Relaxed structures from a DFT study of these cases:
- a Si dangling bond (backed by two Si and one O) with added F near the interface of HfO2/SiO2 on Si(001) (model 2)
- a Si dangling bond (backed by two Si and one O) near the interface of HfO2/SiO2 on Si(001) (model 2)

They can include metastable forms and reference structures, such as a clean host or a free molecule. Learned potentials proposed many of the starting structures, and made any amorphous part.

A periodic cell (FH4Hf33O130Si122, charge -1), relaxed in HSE06:
290
Lattice="10.8885 0 0 0 10.8885 0 -0.2638 -0.329 39.0348" pbc="T T T"
O 7.961 7.982 0.187
O 2.741 8.06 0.261
O 2.674 2.572 0.35
Si 1.651 6.892 0.618
Si 9.027 9.171 0.563
Si 1.584 1.421 0.738
Si 7.359 1.627 0.659
Si 8.973 3.433 0.741
Si 6.848 6.881 0.675
Si 3.845 9.18 0.744
Si 3.75 3.707 0.81
Si 10.778 8.023 1.745
Si 5.466 2.521 1.866
Si 8.029 5.24 1.911
Si 10.778 2.522 1.959
Si 2.673 10.721 2.036
Si 8.101 10.751 2.045
Si 2.624 5.305 2.079
Si 5.375 8.027 2.077
Si 9.464 6.636 3.2
Si 4.09 1.197 3.31
Si 1.21 3.928 3.343
Si 6.699 3.919 3.325
Si 1.225 9.335 3.267
Si 9.527 1.142 3.391
Si 4.035 6.623 3.405
Si 6.706 9.427 3.395
Si 2.665 2.565 4.639
Si 8.123 8.003 4.627
Si 8.098 2.549 4.654
Si 5.373 5.248 4.737
Si 10.766 5.306 4.664
Si 2.61 7.997 4.658
Si 5.352 10.749 4.747
Si 10.845 10.669 4.728
Si 1.329 1.183 6.027
Si 6.736 1.217 6.049
Si 9.43 3.931 6.022
Si 1.27 6.628 6.022
Si 6.759 6.643 6.025
Si 3.976 9.353 6.035
Si 3.992 3.903 6.072
Si 9.455 9.332 6.056
Si -0.051 2.582 7.346
Si 5.386 2.565 7.417
Si 2.631 5.285 7.397
Si 8.088 5.278 7.405
Si -0.046 7.975 7.411
Si 5.356 7.986 7.376
Si 2.674 10.725 7.409
Si 8.083 10.743 7.397
Si 9.455 1.278 8.72
Si 6.711 9.337 8.742
Si 4.027 1.196 8.754
Si 1.291 3.911 8.75
Si 6.727 3.943 8.786
Si 4.006 6.629 8.766
Si 9.45 6.615 8.766
Si 1.354 9.34 8.762
F 9.55 9.475 8.915
Si 10.646 10.569 9.984
Si 2.636 2.526 10.096
Si 8.137 2.613 10.124
Si 10.786 5.242 10.107
Si 5.341 5.268 10.141
Si 8.078 7.975 10.137
Si 5.36 10.691 10.09
Si 2.675 7.995 10.151
Si 1.194 1.107 11.294
Si 6.776 1.161 11.378
Si 1.229 6.622 11.449
Si 4 3.873 11.474
Si 6.722 6.619 11.493
Si 4.027 9.374 11.518
Si 9.483 3.938 11.573
Si 9.387 9.313 11.591
Si 5.444 2.477 12.748
Si 2.561 10.775 12.732
Si 0.037 2.485 12.781
Si 2.596 5.259 12.778
Si 8.044 5.284 12.925
Si 10.748 7.921 12.891
Si 5.425 8.021 12.869
Si 8.027 10.739 12.867
Si 3.962 1.23 14.072
Si 9.501 1.18 14.117
Si 3.999 6.613 14.083
Si 1.27 9.354 14.096
Si 1.36 3.833 14.217
Si 6.728 3.792 14.23
Si 6.658 9.469 14.327
Si 9.341 6.666 14.367
Si 4.953 4.876 15.294
Si 3.384 3.1 15.398
Si 10.527 4.904 15.381
Si 2.813 8.161 15.359
Si 10.65 10.525 15.434
Si 8.381 2.647 15.536
Si 4.869 10.523 15.53
Si 8.285 8.45 15.686
O 9.417 3.843 15.936
O 3.873 9.279 15.921
O 9.53 9.458 16.018
H 0.404 0.264 16.624
O 2.099 7.451 16.647
H 5.247 5.22 16.717
O 0.428 5.33 16.726
O 8.048 1.873 16.942
O 5.059 0.383 16.985
O 3.793 2.697 16.98
O 7.576 8.309 17.191
Si 1.183 6.471 17.508
Si 4.647 1.671 17.882
O 0.025 7.369 18.197
Si 7.602 1.444 18.431
O 7.588 10.695 18.533
O 6.078 2.043 18.6
O 2.106 5.627 18.552
Si 7.575 9.085 18.609
O 3.589 1.474 19.134
O 3.909 7.396 19.084
O 4.12 9.93 19.399
O 6.315 8.539 19.512
O 8.862 8.551 19.468
O 8.636 2.02 19.554
Si 10.348 7.894 19.591
Si 3.062 6.166 19.711
Si 4.743 8.528 19.87
Si 3.628 0.319 20.223
O 4.151 5.134 20.271
O 0.558 8.779 20.31
O 9.984 6.586 20.547
O 10.472 3.774 20.59
Si 9.641 2.373 20.802
O 6.759 5.795 20.757
O 2.022 6.569 20.92
O 2.224 -0.119 20.961
O 10.724 1.127 20.993
Si 5.407 5.096 21.283
O 4.237 8.358 21.424
O 4.588 0.665 21.462
Hf 8.251 6.731 21.632
O 5.582 3.553 21.683
Hf 1.96 8.506 21.714
Hf 0.229 5.239 21.813
O 6.994 10.483 21.793
Si 1.009 0.538 21.922
O 8.787 2.417 22.191
O 9.087 8.668 22.296
Si 5.66 0.209 22.536
O 6.802 7.937 22.619
O 9.164 5.46 22.747
Si 7.662 9.335 22.727
O 0.683 10.016 22.707
O 5.069 5.733 22.801
O 1.635 1.595 22.926
O 0.572 7.351 22.981
O -0.028 3.757 23.108
O 2.03 5.015 23.135
O 6.02 1.478 23.493
O 2.907 8.179 23.524
Hf 5.39 3.558 23.616
Hf 4.909 7.726 23.619
O 5.322 9.955 23.662
Hf 9.097 3.317 23.921
Hf 10.4 8.837 24.033
Hf 1.601 3.193 24.131
O 7.996 9.963 24.181
O 3.673 2.828 24.328
O 7.188 3.977 24.279
Hf 1.964 6.553 24.47
O 8.971 7.702 24.971
O -0.142 2.407 25.213
O 3.819 6.556 25.183
Hf 6.655 0.406 25.258
O 8.257 1.855 25.272
O 6.142 7.524 25.272
O 0.662 5.226 25.382
O 0.037 10.236 25.438
O 0.667 7.821 25.616
O 5.219 4.388 25.864
O 9.094 4.485 25.908
Hf 9.981 6.337 26.134
O 5.822 1.977 26.177
O 2.031 3.321 26.151
Hf 9.798 0.833 26.303
Hf 3.92 2.767 26.425
Hf 7.17 3.611 26.402
Hf 7.535 8.573 26.391
O 5.685 10.052 26.452
O 8.197 10.509 26.586
Hf 5.18 6.315 26.762
Hf 0.216 3.705 27.03
O 3.088 8.816 27.228
Hf 1.189 9.42 27.167
O 3.343 1 27.28
O 6.845 5.241 27.533
O 8.99 7.58 27.468
O 9.735 2.322 27.691
O 6.314 7.787 27.813
O 0.074 0.065 27.891
O 10.684 5.534 27.878
Hf 4.478 10.151 28.142
O 7.246 2.814 28.312
O 3.865 3.532 28.328
O 3.839 6.231 28.256
O 1.108 2.735 28.547
O 0.75 7.997 28.478
O 6.457 10.144 29.078
Hf 2.901 1.923 29.188
O 2.321 10.032 29.217
Hf 9.923 7.123 29.3
Hf 2.722 7.742 29.285
O 4.607 0.861 29.446
Hf 10.519 1.382 29.461
Hf 7.167 4.506 29.526
Hf 6.609 1.287 29.579
O 4.473 8.625 29.628
O 8.618 0.778 29.664
O 8.865 5.46 29.77
Hf 6.425 8.156 29.843
Hf 4.136 4.812 30.017
O 5.938 6.054 29.985
O 8.557 8.444 30.069
O 5.65 3.219 30.261
O 1.517 1.26 30.5
O 2.719 6.064 30.53
O 2.899 3.3 30.819
O 10.507 10.497 30.815
O -0.161 6.437 31.005
O 10.497 2.846 31.051
O 1.811 8.238 31.107
Hf 1.638 10.206 31.206
Hf 8.526 10.326 31.265
O 7.85 3.8 31.362
O 7.001 1.116 31.516
Hf 9.699 4.717 31.581
O 6.788 9.179 31.67
Hf 1.386 2.736 32.035
O 4.961 4.777 32.135
O 3.383 10.391 32.08
Hf 6.137 2.893 32.318
Hf 1.547 6.537 32.269
O 0.797 4.59 32.486
O 5.346 7.461 32.645
O 1.151 0.761 32.922
O 4.667 1.649 32.859
Si 6.185 8.761 33.131
Si 4.743 6.029 33.178
O 8.854 10.353 33.232
Si 4.2 0.174 33.284
O 9.008 5.371 33.289
O 3.174 6.23 33.372
O 0.577 7.598 33.612
O 5.339 9.995 33.739
O 6.554 3.335 34.18
O 7.402 8.447 34.159
Si 1.687 0.947 34.441
O 1.595 2.64 34.389
O 5.622 5.773 34.494
O 3.178 0.382 34.566
Si 8.548 9.546 34.607
Si 9.243 5.147 34.86
O 10.198 3.825 35.008
Si 0.033 7.647 35.115
Si 6.394 4.548 35.213
O 9.914 8.912 35.221
Si 0.804 3.58 35.545
O 10.02 6.374 35.529
O 0.774 0.411 35.641
O 7.877 4.971 35.688
O 1.625 4.919 35.776
O 7.902 10.4 35.833
O 1.324 7.546 36.122
O 5.478 4.261 36.503
Si 1.931 6.177 36.775
O 0.736 2.667 36.867
O 3.548 6.18 36.941
Si 0.241 1.126 37.011
O 9.533 1.07 37.088
Si 8.353 -0.023 37.315
Si 4.687 5.188 37.565
O 7.133 0.684 38.128
O 1.147 5.887 38.171
O 8.994 9.641 38.178
O 0.872 0.455 38.322
H 9.072 3.48 38.384
O 5.77 6.061 38.38
O 3.943 4.116 38.483
H 4.204 9.439 38.563

A periodic cell (FH4Hf33O130Si122, net moment 1 μB), relaxed in HSE06:
290
Lattice="10.8885 0 0 0 10.8885 0 -0.2638 -0.329 39.0348" pbc="T T T"
O 7.923 8.009 0.173
O 2.649 2.589 0.349
O 2.708 8.087 0.268
Si 8.994 9.191 0.542
Si 7.337 1.648 0.635
Si 1.624 6.908 0.596
Si 1.556 1.442 0.724
Si 8.952 3.455 0.726
Si 6.819 6.903 0.656
Si 3.814 9.207 0.731
Si 3.724 3.728 0.789
Si 10.739 8.035 1.716
Si 5.443 2.545 1.84
Si 8.007 5.268 1.889
Si 10.753 2.545 1.951
Si 2.642 10.745 2.028
Si 8.069 10.772 2.028
Si 2.595 5.324 2.062
Si 5.345 8.05 2.06
Si 9.44 6.652 3.193
Si 1.169 9.355 3.227
Si 4.065 1.228 3.289
Si 1.183 3.956 3.337
Si 6.67 3.953 3.292
Si 9.496 1.159 3.37
Si 4.003 6.647 3.383
Si 6.672 9.451 3.382
Si 2.64 2.59 4.622
Si 8.082 2.594 4.607
Si 2.545 8.016 4.603
Si 8.086 8.02 4.609
Si 5.345 5.273 4.713
Si 10.738 5.325 4.675
Si 10.812 10.686 4.713
Si 5.315 10.777 4.733
Si 1.292 1.208 6
Si 6.706 1.291 5.993
Si 3.965 3.936 6.049
Si 9.397 3.937 6.027
Si 1.246 6.664 6.021
Si 6.725 6.671 6.004
Si 9.415 9.346 6.044
Si 3.867 9.395 5.969
Si 5.231 8.007 7.262
Si 8.066 10.815 7.31
Si 5.361 2.602 7.399
Si 10.805 2.562 7.351
Si 2.612 5.305 7.392
Si 8.053 5.299 7.39
Si 10.794 8.001 7.403
Si 2.595 10.743 7.403
Si 6.454 9.585 8.466
Si 3.983 1.225 8.717
Si 9.441 1.211 8.736
Si 1.298 3.887 8.734
Si 9.528 6.536 8.725
Si 6.726 3.949 8.781
Si 3.984 6.661 8.762
Si 1.258 9.356 8.77
F 7.375 8.536 9.386
Si 2.666 2.563 10.086
Si 8.139 2.603 10.117
Si -0.057 5.208 10.113
Si 5.358 5.3 10.134
Si 2.627 8.008 10.142
Si 10.747 10.686 10.102
Si 5.296 10.768 10.089
Si 8.576 7.491 10.601
Si 1.271 1.172 11.357
Si 6.77 1.182 11.374
Si 4.027 3.901 11.486
Si 1.23 6.62 11.464
Si 4.019 9.363 11.495
Si 9.479 3.94 11.569
Si 6.723 6.542 11.609
Si 9.477 9.361 11.608
Si 0.03 2.504 12.797
Si 5.455 2.487 12.767
Si 2.614 5.271 12.786
Si 2.589 10.754 12.76
Si 8.032 10.754 12.84
Si 10.789 7.93 12.918
Si 5.428 8.035 12.871
Si 8.054 5.224 12.998
Si 3.974 1.232 14.081
Si 9.508 1.176 14.115
Si 4.016 6.615 14.099
Si 1.311 9.347 14.142
Si 1.375 3.84 14.217
Si 6.736 3.75 14.296
Si 6.684 9.477 14.315
Si 9.351 6.674 14.378
Si 4.962 4.874 15.315
Si 3.39 3.1 15.411
Si 10.547 4.912 15.387
Si 2.852 8.16 15.404
Si 10.667 10.531 15.441
Si 4.901 10.53 15.538
Si 8.406 2.629 15.57
Si 8.297 8.453 15.696
O 9.438 3.843 15.926
O 3.938 9.264 15.935
O 9.548 9.457 16.005
H 0.397 0.298 16.626
H 5.24 5.228 16.736
O 0.485 5.325 16.706
O 2.115 7.463 16.675
O 5.085 0.405 16.975
O 8.101 1.848 16.965
O 3.799 2.696 16.981
O 7.57 8.327 17.178
Si 1.206 6.461 17.534
Si 4.665 1.679 17.895
O 0.024 7.324 18.213
Si 7.62 1.441 18.456
O 7.572 10.695 18.537
O 6.101 2.065 18.585
O 2.14 5.613 18.555
Si 7.581 9.085 18.617
O 3.61 1.474 19.137
O 3.907 7.408 19.087
O 8.894 8.577 19.43
O 4.154 9.941 19.397
O 6.326 8.52 19.507
O 8.65 2.016 19.569
Si 10.35 7.881 19.606
Si 3.081 6.168 19.726
Si 4.754 8.53 19.878
Si 3.64 0.316 20.232
O 4.184 5.148 20.272
O 0.577 8.762 20.3
O 10.473 3.789 20.584
O 9.968 6.586 20.571
Si 9.655 2.385 20.82
O 6.789 5.786 20.783
O 2.229 -0.121 20.95
O 2.03 6.559 20.925
O 10.74 1.142 21.006
Si 5.427 5.099 21.301
O 4.247 8.364 21.428
O 4.59 0.666 21.474
O 5.586 3.553 21.69
Hf 8.266 6.704 21.701
Hf 1.961 8.502 21.728
Hf 0.25 5.233 21.832
O 6.991 10.467 21.761
Si 1.024 0.538 21.927
O 8.787 2.43 22.197
O 9.099 8.651 22.271
Si 5.678 0.204 22.531
O 6.819 7.941 22.643
Si 7.685 9.342 22.707
O 0.688 10.012 22.7
O 9.203 5.439 22.806
O 5.085 5.741 22.811
O 1.667 1.577 22.936
O 0.578 7.355 22.985
O 0.002 3.714 23.081
O 2.037 5.017 23.143
O 6.053 1.475 23.478
O 2.92 8.178 23.53
Hf 5.411 3.532 23.625
Hf 4.922 7.719 23.635
O 5.36 9.959 23.673
Hf 9.122 3.325 23.93
Hf 10.392 8.852 24.044
Hf 1.622 3.185 24.133
O 8.066 10.008 24.13
O 3.687 2.812 24.328
O 7.204 3.978 24.281
Hf 1.966 6.558 24.481
O 8.966 7.715 24.98
Hf 6.683 0.396 25.246
O -0.124 2.411 25.217
O 3.823 6.551 25.19
O 8.272 1.857 25.274
O 6.149 7.513 25.288
O 0.655 5.227 25.373
O 0.061 10.245 25.438
O 0.663 7.824 25.619
O 5.227 4.376 25.865
O 9.101 4.482 25.916
Hf 9.979 6.339 26.134
O 5.833 1.966 26.152
O 2.049 3.335 26.151
Hf 9.811 0.833 26.3
Hf 3.93 2.751 26.426
Hf 7.18 3.602 26.403
Hf 7.522 8.563 26.425
O 5.71 10.042 26.452
O 8.216 10.493 26.566
Hf 5.178 6.297 26.769
Hf 0.226 3.707 27.029
O 3.097 8.798 27.235
Hf 1.2 9.424 27.176
O 3.349 0.982 27.273
O 6.849 5.232 27.537
O 8.979 7.564 27.48
O 9.739 2.324 27.689
O 6.296 7.775 27.832
O 0.073 0.062 27.894
O 10.695 5.538 27.876
Hf 4.491 10.133 28.138
O 7.24 2.802 28.312
O 3.874 3.51 28.331
O 3.836 6.211 28.263
O 1.114 2.725 28.54
O 0.749 7.997 28.48
O 6.465 10.128 29.082
Hf 2.9 1.901 29.182
O 2.318 10.032 29.21
Hf 9.925 7.114 29.302
Hf 2.724 7.727 29.284
O 4.609 0.844 29.441
Hf 10.516 1.381 29.456
Hf 7.168 4.495 29.528
Hf 6.606 1.276 29.58
O 4.467 8.618 29.639
O 8.617 0.771 29.662
O 8.87 5.445 29.768
Hf 6.416 8.138 29.863
Hf 4.133 4.795 30.018
O 5.936 6.038 29.993
O 8.551 8.428 30.078
O 5.651 3.207 30.267
O 1.509 1.254 30.497
O 2.718 6.052 30.536
O 2.898 3.284 30.816
O 10.503 10.487 30.813
O 10.496 2.846 31.045
O -0.164 6.43 31.011
O 1.81 8.23 31.104
Hf 1.632 10.198 31.198
Hf 8.524 10.313 31.254
O 7.847 3.797 31.37
O 6.998 1.11 31.517
Hf 9.695 4.712 31.583
O 6.779 9.178 31.676
Hf 1.383 2.731 32.027
O 4.952 4.765 32.142
O 3.371 10.391 32.084
Hf 6.136 2.88 32.319
Hf 1.544 6.532 32.266
O 0.794 4.583 32.492
O 5.346 7.449 32.64
O 1.139 0.761 32.921
O 4.667 1.639 32.875
Si 6.174 8.754 33.133
Si 4.734 6.021 33.176
O 8.851 10.348 33.226
Si 4.189 0.165 33.291
O 9 5.373 33.292
O 3.167 6.23 33.38
O 0.564 7.599 33.607
O 5.321 9.979 33.749
O 6.554 3.329 34.185
O 7.39 8.445 34.165
Si 1.676 0.943 34.438
O 1.589 2.636 34.395
O 5.61 5.77 34.498
O 3.163 0.373 34.572
Si 8.537 9.545 34.595
Si 9.234 5.15 34.86
O 10.187 3.825 35.015
Si 0.017 7.651 35.104
Si 6.39 4.546 35.208
O 9.897 8.914 35.227
Si 0.797 3.58 35.537
O 10.015 6.373 35.534
O 0.756 0.415 35.641
O 7.87 4.974 35.696
O 1.62 4.919 35.772
O 7.89 10.413 35.82
O 1.31 7.557 36.117
O 5.474 4.264 36.506
Si 1.916 6.186 36.752
O 0.728 2.675 36.87
O 3.533 6.198 36.933
Si 0.224 1.139 36.998
O 9.514 1.094 37.09
Si 8.335 -0.001 37.292
Si 4.668 5.199 37.541
O 7.112 0.702 38.115
O 1.136 5.898 38.159
O 8.971 9.668 38.173
O 0.84 0.466 38.323
H 9.063 3.505 38.374
O 5.74 6.073 38.377
O 3.916 4.137 38.471
H 4.17 9.469 38.552

A periodic cell (FH4Hf33O130Si122, net moment 1 μB), relaxed in HSE06:
290
Lattice="10.8885 0 0 0 10.8885 0 -0.2638 -0.329 39.0348" pbc="T T T"
O 7.961 7.985 0.195
O 2.74 8.068 0.27
O 2.675 2.576 0.359
Si 7.362 1.63 0.642
Si 1.653 6.895 0.602
Si 9.027 9.177 0.551
Si 1.584 1.424 0.724
Si 8.975 3.44 0.725
Si 6.844 6.884 0.663
Si 3.847 9.189 0.731
Si 3.752 3.713 0.8
Si 10.779 8.028 1.74
Si 5.47 2.523 1.86
Si 8.029 5.243 1.904
Si 10.776 2.529 1.95
Si 2.674 10.726 2.031
Si 8.101 10.759 2.04
Si 2.623 5.312 2.074
Si 5.374 8.034 2.071
Si 9.464 6.641 3.187
Si 4.091 1.202 3.298
Si 1.21 3.933 3.33
Si 6.699 3.926 3.315
Si 1.224 9.342 3.256
Si 9.526 1.151 3.381
Si 4.033 6.631 3.395
Si 6.707 9.432 3.384
Si 2.665 2.57 4.635
Si 8.124 8.006 4.625
Si 8.097 2.557 4.653
Si 5.372 5.255 4.732
Si 10.766 5.313 4.659
Si 2.608 8.005 4.656
Si 10.844 10.675 4.724
Si 5.353 10.755 4.743
Si 1.328 1.189 6.019
Si 6.735 1.224 6.041
Si 9.43 3.94 6.013
Si 1.268 6.634 6.013
Si 6.757 6.649 6.016
Si 9.454 9.339 6.048
Si 3.978 9.36 6.025
Si 3.991 3.911 6.062
Si 10.837 2.59 7.347
Si 5.384 2.573 7.417
Si 2.631 5.292 7.398
Si 8.088 5.286 7.407
Si -0.047 7.98 7.411
Si 5.357 7.994 7.379
Si 2.674 10.732 7.409
Si 8.082 10.751 7.396
Si 4.026 1.203 8.749
Si 9.451 1.287 8.713
Si 1.288 3.921 8.745
Si 6.713 9.345 8.738
Si 6.727 3.95 8.779
Si 4.005 6.636 8.761
Si 9.447 6.625 8.763
Si 1.356 9.344 8.754
F 9.554 9.484 8.927
Si 10.643 10.574 9.99
Si 2.634 2.533 10.101
Si 8.134 2.617 10.131
Si 5.341 5.275 10.146
Si 10.785 5.25 10.114
Si 5.359 10.7 10.095
Si 2.671 8 10.156
Si 8.073 7.982 10.151
Si 1.191 1.113 11.288
Si 6.772 1.169 11.381
Si 3.998 3.881 11.473
Si 1.226 6.63 11.453
Si 6.716 6.625 11.498
Si 4.024 9.38 11.515
Si 9.479 3.945 11.572
Si 9.384 9.324 11.595
Si 2.558 -0.104 12.741
Si 0.035 2.488 12.789
Si 5.441 2.488 12.759
Si 2.595 5.267 12.785
Si 8.043 5.292 12.936
Si 10.744 7.928 12.901
Si 5.416 8.029 12.882
Si 8.021 10.749 12.879
Si 3.959 1.237 14.075
Si 9.498 1.188 14.122
Si 3.992 6.619 14.094
Si 1.266 9.365 14.098
Si 1.365 3.832 14.215
Si 6.728 3.802 14.237
Si 6.652 9.476 14.33
Si 9.34 6.674 14.373
Si 4.954 4.886 15.307
Si 3.388 3.105 15.413
Si 10.534 4.909 15.387
Si 2.8 8.167 15.378
Si 10.649 10.534 15.444
Si 4.862 10.531 15.544
Si 8.379 2.654 15.552
Si 8.278 8.457 15.7
O 9.419 3.851 15.928
O 3.867 9.286 15.915
O 9.528 9.463 16.006
H 0.402 0.273 16.631
H 5.252 5.234 16.726
O 0.46 5.325 16.712
O 2.072 7.471 16.654
O 8.043 1.88 16.945
O 5.045 0.399 16.985
O 3.788 2.703 16.985
O 7.562 8.319 17.186
Si 1.182 6.468 17.529
Si 4.64 1.68 17.902
O 0.003 7.33 18.213
Si 7.599 1.451 18.444
O 2.128 5.629 18.546
O 7.566 10.703 18.516
O 6.076 2.057 18.597
Si 7.571 9.093 18.616
O 3.583 1.483 19.144
O 3.894 7.421 19.083
O 8.881 8.589 19.437
O 4.142 9.952 19.4
O 6.315 8.534 19.507
O 8.639 2.022 19.552
Si 10.336 7.888 19.607
Si 3.069 6.18 19.719
Si 4.742 8.54 19.878
Si 3.623 0.323 20.236
O 4.172 5.159 20.265
O 0.566 8.766 20.299
O 10.46 3.793 20.577
O 9.955 6.591 20.57
Si 9.64 2.39 20.809
O 6.776 5.791 20.78
O 2.018 6.565 20.92
O 2.215 -0.12 20.952
O 10.725 1.146 21
Si 5.413 5.106 21.297
O 4.236 8.369 21.427
O 4.575 0.671 21.478
O 5.57 3.559 21.685
Hf 8.254 6.705 21.701
Hf 1.949 8.506 21.728
Hf 0.238 5.235 21.827
O 6.979 10.47 21.756
Si 1.007 0.542 21.925
O 8.773 2.437 22.186
O 9.088 8.651 22.267
Si 5.67 0.209 22.529
O 6.809 7.945 22.642
Si 7.677 9.346 22.701
O 0.671 10.016 22.698
O 9.194 5.44 22.804
O 5.074 5.747 22.808
O 1.653 1.58 22.932
O 0.568 7.359 22.983
O -0.008 3.714 23.075
O 2.026 5.02 23.138
O 6.049 1.479 23.474
O 2.911 8.182 23.529
Hf 5.402 3.534 23.621
Hf 4.913 7.722 23.635
O 5.356 9.966 23.674
Hf 9.113 3.324 23.924
Hf 10.38 8.854 24.043
Hf 1.613 3.188 24.13
O 8.067 10.016 24.121
O 3.678 2.812 24.323
O 7.197 3.979 24.277
Hf 1.957 6.559 24.477
O 8.956 7.716 24.98
Hf 6.678 0.394 25.242
O -0.131 2.411 25.213
O 3.815 6.551 25.187
O 8.266 1.857 25.271
O 6.141 7.515 25.287
O 0.647 5.225 25.368
O 0.056 10.244 25.435
O 0.655 7.823 25.618
O 5.22 4.375 25.86
O 9.094 4.48 25.913
O 5.827 1.965 26.147
O 2.043 3.335 26.148
Hf 9.971 6.337 26.131
Hf 9.807 0.832 26.298
Hf 3.924 2.75 26.422
Hf 7.173 3.601 26.399
Hf 7.515 8.562 26.427
O 5.707 10.041 26.451
O 8.211 10.492 26.561
Hf 5.172 6.295 26.766
Hf 0.221 3.706 27.028
O 3.094 8.797 27.233
Hf 1.196 9.42 27.172
O 3.346 0.981 27.271
O 6.841 5.229 27.534
O 8.975 7.562 27.48
O 9.737 2.321 27.688
O 6.291 7.771 27.832
O 0.072 0.059 27.89
O 10.691 5.536 27.872
Hf 4.488 10.13 28.138
O 7.239 2.798 28.308
O 3.873 3.509 28.327
O 3.833 6.209 28.261
O 1.113 2.724 28.538
O 0.748 7.995 28.479
O 6.464 10.124 29.08
Hf 2.9 1.9 29.18
O 2.32 10.029 29.21
Hf 9.924 7.112 29.301
Hf 2.721 7.725 29.283
O 4.61 0.842 29.438
Hf 10.517 1.377 29.454
Hf 7.168 4.492 29.525
Hf 6.608 1.273 29.577
O 4.467 8.614 29.638
O 8.618 0.766 29.659
O 8.87 5.442 29.766
Hf 6.415 8.136 29.864
Hf 4.134 4.792 30.016
O 5.937 6.035 29.992
O 8.551 8.427 30.077
O 5.652 3.204 30.265
O 1.511 1.251 30.495
O 2.72 6.05 30.535
O 2.9 3.282 30.814
O 10.505 10.485 30.812
O 10.497 2.842 31.044
O -0.163 6.426 31.009
O 1.809 8.227 31.104
Hf 1.635 10.196 31.197
Hf 8.526 10.311 31.254
O 7.849 3.794 31.367
O 7.002 1.106 31.514
Hf 9.697 4.707 31.581
O 6.783 9.175 31.677
Hf 1.385 2.727 32.025
O 4.955 4.76 32.141
O 3.376 10.385 32.082
Hf 6.139 2.877 32.317
Hf 1.547 6.527 32.264
O 0.797 4.579 32.491
O 5.353 7.443 32.641
O 1.144 0.756 32.919
O 4.672 1.634 32.873
Si 6.18 8.749 33.134
Si 4.739 6.015 33.176
O 8.858 10.341 33.227
Si 4.195 0.159 33.288
O 9.009 5.364 33.294
O 3.172 6.226 33.378
O 0.574 7.591 33.611
O 5.326 9.974 33.749
O 6.562 3.324 34.182
O 7.397 8.44 34.166
Si 1.683 0.938 34.435
O 1.596 2.63 34.394
O 5.614 5.762 34.499
O 3.169 0.367 34.57
Si 8.548 9.537 34.596
Si 9.243 5.142 34.862
O 10.196 3.817 35.02
Si 0.029 7.641 35.109
Si 6.398 4.54 35.206
O 9.907 8.904 35.228
Si 0.806 3.572 35.54
O 10.025 6.365 35.537
O 0.764 0.407 35.638
O 7.877 4.969 35.694
O 1.631 4.909 35.777
O 7.906 10.403 35.825
O 1.322 7.545 36.122
O 5.487 4.255 36.507
Si 1.93 6.175 36.757
O 0.741 2.665 36.873
O 3.547 6.183 36.942
Si 0.241 1.127 37.001
O 9.532 1.078 37.104
Si 8.354 -0.019 37.299
Si 4.689 5.19 37.548
O 7.13 0.68 38.125
O 1.153 5.887 38.166
O 8.991 9.645 38.175
O 0.871 0.454 38.319
H 9.078 3.496 38.373
O 5.766 6.066 38.377
O 3.95 4.124 38.485
H 4.205 9.447 38.551
